Relaxed structures: P63/mmc NbSe2(0001) on P213 CoSi(111)

3 cells of NbSe2(0001) on 1 of CoSi(111), with [01-10] along [10-1]; the film is strained by +3.1% and +3.1% in the plane and −2.1% along its normal. The learned potential PET-MAD placed the film on the substrate, for up to three pairs of terminations. DFT then relaxed up to 6 Å on each side of the interface, with the rest of the substrate held and the rest of the film rigid, and the same atoms of each slab alone.

The interface (20 Co, 6 Nb, 12 Se and 20 Si atoms), relaxed in r2SCAN+rVV10:
58
Lattice="6.1884 0 0 -3.0942 5.3593 0 0 0 38.4" pbc="T T F"
Si 3.09 1.792 7.559
Co 0.002 3.572 8.031
Si -0.565 1.494 8.512
Si 2.087 4.126 8.508
Si -1.516 5.104 8.513
Co 3.781 0.431 9.311
Co 1.577 1.873 9.313
Co 3.927 3.06 9.311
Si 0 3.574 10.158
Co 0.002 0 10.381
Si 2.127 0.552 11.079
Si 4.649 1.566 11.078
Si 2.508 3.244 11.077
Co -1.548 3.713 11.849
Co 0.895 4.842 11.85
Co 0.651 2.162 11.85
Si 0 0 12.652
Co 3.094 1.786 12.886
Si -0.967 2.345 13.596
Si 1.547 3.349 13.596
Si -0.58 5.025 13.596
Co 4.636 0.15 14.363
Co 0.906 1.269 14.363
Co 3.74 3.94 14.363
Si 3.094 1.786 15.181
Co -0.001 3.572 15.391
Si -0.578 1.466 16.127
Si 2.112 4.126 16.127
Si -1.537 5.126 16.128
Co 3.774 0.386 16.88
Co 1.54 1.897 16.879
Co 3.965 3.076 16.879
Si -0.001 3.573 17.679
Co 6.187 0 17.912
Si 2.074 0.53 18.719
Si 4.69 1.533 18.718
Si 2.514 3.297 18.718
Co 0.712 2.172 19.293
Co -1.572 3.656 19.293
Co 0.855 4.891 19.294
Se 0.996 1.819 21.558
Se -2.023 3.585 21.558
Se 1.021 5.318 21.558
Nb 0.001 0.001 23.177
Nb 3.091 1.787 23.153
Nb -0.003 3.578 23.236
Se 4.13 0.022 24.773
Se 1.042 1.77 24.772
Se 4.098 3.565 24.773
Se 5.155 1.77 27.748
Se 2.061 3.557 27.748
Se -1.033 5.343 27.748
Nb 3.095 1.771 29.355
Nb 0.001 3.558 29.355
Nb 3.095 5.344 29.355
Se 5.157 1.769 30.983
Se 2.063 3.555 30.983
Se -1.032 5.342 30.983

The slab of P213 CoSi(111) alone (20 Co and 20 Si atoms), relaxed in r2SCAN+rVV10:
40
Lattice="6.1884 0 0 -3.0942 5.3593 0 0 0 25.6" pbc="T T F"
Si 3.09 1.792 6.977
Co 0.002 3.572 7.449
Si -0.565 1.494 7.93
Si 2.087 4.126 7.926
Si -1.516 5.104 7.931
Co 3.781 0.431 8.729
Co 1.577 1.873 8.73
Co 3.927 3.06 8.729
Si 0 3.574 9.575
Co 0.002 0 9.799
Si 2.127 0.552 10.496
Si 4.649 1.566 10.495
Si 2.508 3.244 10.495
Co 0.651 2.162 11.268
Co -1.548 3.713 11.267
Co 0.895 4.842 11.268
Si 0 0 12.069
Co 3.094 1.786 12.303
Si -0.967 2.345 13.014
Si 1.547 3.349 13.014
Si -0.58 5.025 13.014
Co 4.64 0.149 13.785
Co 0.903 1.266 13.785
Co 3.739 3.944 13.785
Si 3.095 1.786 14.602
Co 0 3.572 14.797
Si -0.571 1.46 15.564
Si 2.115 4.135 15.564
Si -1.544 5.123 15.564
Co 3.776 0.412 16.307
Co 1.562 1.882 16.307
Co 3.943 3.065 16.308
Si 0 3.572 17.025
Co 0 0 17.386
Si 2.069 0.579 18.234
Si 4.652 1.502 18.234
Si 2.561 3.278 18.235
Co 0.638 2.257 18.652
Co -1.458 3.678 18.653
Co 0.82 4.782 18.652

The strained slab of P63/mmc NbSe2(0001) alone (6 Nb and 12 Se atoms), relaxed in r2SCAN+rVV10:
18
Lattice="6.1884 0 0 -3.0942 5.3593 0 0 0 22.4" pbc="T T F"
Se 1.02 1.781 6.441
Se 4.113 3.569 6.44
Se 1.019 5.353 6.44
Nb 3.082 1.781 8.08
Nb -0.013 3.568 8.081
Nb 3.081 5.354 8.081
Se 1.021 1.783 9.7
Se 4.113 3.57 9.701
Se 1.019 5.355 9.7
Se 5.125 1.767 12.65
Se 2.031 3.553 12.65
Se -1.063 5.34 12.65
Nb 3.065 1.768 14.257
Nb -0.029 3.554 14.257
Nb 3.065 5.341 14.257
Se 5.127 1.766 15.885
Se 2.033 3.552 15.885
Se -1.062 5.339 15.885

The interface (20 Co, 6 Nb, 12 Se and 20 Si atoms), relaxed in r2SCAN+rVV10:
58
Lattice="6.1884 0 0 -3.0942 5.3593 0 0 0 36" pbc="T T F"
Co 3.095 1.788 6.543
Si -1 2.28 7.05
Si 1.623 3.354 7.056
Si -0.619 5.091 7.053
Co 4.638 0.104 7.864
Co 0.864 1.293 7.863
Co 3.784 3.968 7.863
Si 3.095 1.788 8.671
Co 0 3.572 8.906
Si -0.583 1.448 9.576
Si 2.134 4.132 9.576
Si -1.548 5.142 9.576
Co 3.743 0.376 10.374
Co 1.548 1.929 10.373
Co 3.991 3.054 10.374
Si -0.001 3.573 11.162
Co 0.001 0 11.42
Si 2.127 0.559 12.11
Si 4.641 1.563 12.11
Si 2.514 3.238 12.11
Co 0.644 2.159 12.873
Co -1.547 3.722 12.873
Co 0.903 4.838 12.873
Si 0 0 13.703
Co 3.094 1.787 13.934
Si -0.976 2.336 14.634
Si 1.559 3.347 14.634
Si -0.585 5.037 14.634
Co 4.638 0.138 15.398
Co 0.894 1.273 15.398
Co 3.748 3.948 15.398
Si 3.093 1.787 16.238
Co -0.001 3.575 16.384
Si -0.604 1.468 17.183
Si 2.125 4.103 17.184
Si -1.523 5.149 17.185
Co 3.778 0.318 17.882
Co 1.478 1.93 17.883
Co 4.025 3.114 17.884
Si 0 3.575 18.685
Se 4.144 0.163 20.163
Se 1.151 1.689 20.163
Se 3.978 3.504 20.164
Nb -0.001 3.578 21.621
Nb 3.092 5.354 21.757
Nb 3.085 1.784 21.87
Se 0.976 1.807 23.354
Se -2.023 3.601 23.354
Se 1.039 5.314 23.357
Se 2.065 0.012 26.347
Se -1.03 1.799 26.347
Se 2.065 3.585 26.347
Nb 0.004 0.013 27.954
Nb 3.098 1.8 27.954
Nb 0.004 3.586 27.954
Se 2.066 0.011 29.582
Se -1.028 1.797 29.582
Se 2.066 3.584 29.582

The slab of P213 CoSi(111) alone (20 Co and 20 Si atoms), relaxed in r2SCAN+rVV10:
40
Lattice="6.1884 0 0 -3.0942 5.3593 0 0 0 25.6" pbc="T T F"
Co 3.095 1.788 6.761
Si -1 2.28 7.268
Si 1.623 3.354 7.273
Si -0.619 5.091 7.271
Co 4.638 0.104 8.082
Co 0.864 1.293 8.081
Co 3.784 3.968 8.08
Si 3.095 1.788 8.889
Co 0 3.572 9.124
Si -0.583 1.448 9.794
Si 2.134 4.132 9.793
Si -1.548 5.142 9.793
Co 3.743 0.376 10.592
Co 1.548 1.929 10.591
Co 3.991 3.054 10.592
Si -0.001 3.573 11.38
Co 0.001 0 11.637
Si 2.127 0.559 12.327
Si 4.641 1.563 12.327
Si 2.514 3.238 12.327
Co 0.644 2.159 13.091
Co -1.547 3.722 13.091
Co 0.903 4.838 13.091
Si 0 0 13.926
Co 3.094 1.786 14.136
Si -0.975 2.333 14.857
Si 1.561 3.347 14.858
Si -0.586 5.037 14.857
Co 4.646 0.115 15.634
Co 0.871 1.276 15.634
Co 3.765 3.966 15.634
Si 3.094 1.787 16.378
Co 0 3.573 16.608
Si -0.551 1.457 17.531
Si 2.108 4.152 17.53
Si -1.558 5.108 17.529
Co 3.702 0.394 18.034
Co 1.585 1.956 18.035
Co 3.996 3.008 18.036
Si -0.001 3.576 18.904
